Relaxed structures from a DFT study of gaseous ZnMe(OSiMe3); name: methyl(trimethylsiloxo)zinc

They can include metastable forms and fragments. An ion may have rearranged or come apart. Learned potentials proposed many of the starting structures.

The neutral form of ZnMe(OSiMe3) (4 C, 12 H, 1 O, 1 Si and 1 Zn atoms, singlet), relaxed in ωB97X-D3(BJ):
19
pbc="F F F"
Zn 1.637 0.841 1.293
C 3.345 1.684 1.562
H 4.078 0.969 1.967
H 3.262 2.525 2.269
H 3.742 2.077 0.613
C -2.609 -0.696 0.444
Si -0.859 -0.425 -0.156
C -0.186 -2.024 -0.866
C -0.854 0.877 -1.508
O 0.06 0.065 1.102
H -3.032 0.234 0.853
H -2.634 -1.457 1.24
H -3.263 -1.038 -0.375
H -0.805 -2.381 -1.705
H -0.164 -2.816 -0.1
H 0.842 -1.891 -1.243
H 0.165 1.049 -1.895
H -1.482 0.571 -2.361
H -1.242 1.838 -1.133

The cation of ZnMe(OSiMe3) (4 C, 12 H, 1 O, 1 Si and 1 Zn atoms, charge +1, doublet), relaxed in ωB97X-D3(BJ):
19
pbc="F F F"
Zn 1.923 0.973 1.194
C 3.366 1.735 2.192
H 3.876 0.956 2.778
H 2.988 2.505 2.881
H 4.095 2.198 1.51
C -2.231 -0.464 0.729
Si -0.53 -0.384 -0.7
C -0.386 -2.182 -1.072
C -1.284 0.704 -1.98
O 0.545 0.249 0.252
H -2.33 0.601 0.963
H -1.798 -1.111 1.5
H -2.972 -0.907 0.053
H -1.308 -2.578 -1.523
H -0.13 -2.77 -0.18
H 0.43 -2.306 -1.806
H -0.544 0.827 -2.79
H -2.188 0.253 -2.415
H -1.522 1.702 -1.586

The anion of ZnMe(OSiMe3) (4 C, 12 H, 1 O, 1 Si and 1 Zn atoms, charge -1, doublet), relaxed in ωB97X-D3(BJ):
19
pbc="F F F"
Zn 1.378 2.354 0.338
C -0.283 2.826 1.425
H -0.685 1.94 1.955
H -1.075 3.202 0.749
H -0.078 3.613 2.171
C 0.284 -1.313 1.235
Si 0.438 -0.545 -0.487
C 0.926 -1.949 -1.657
C -1.303 -0.006 -0.987
O 1.507 0.643 -0.545
H -0.046 -0.553 1.963
H 1.26 -1.7 1.573
H -0.442 -2.145 1.251
H 0.983 -1.581 -2.695
H 1.919 -2.346 -1.389
H 0.2 -2.781 -1.625
H -1.667 0.784 -0.31
H -2.017 -0.847 -0.955
H -1.3 0.404 -2.011
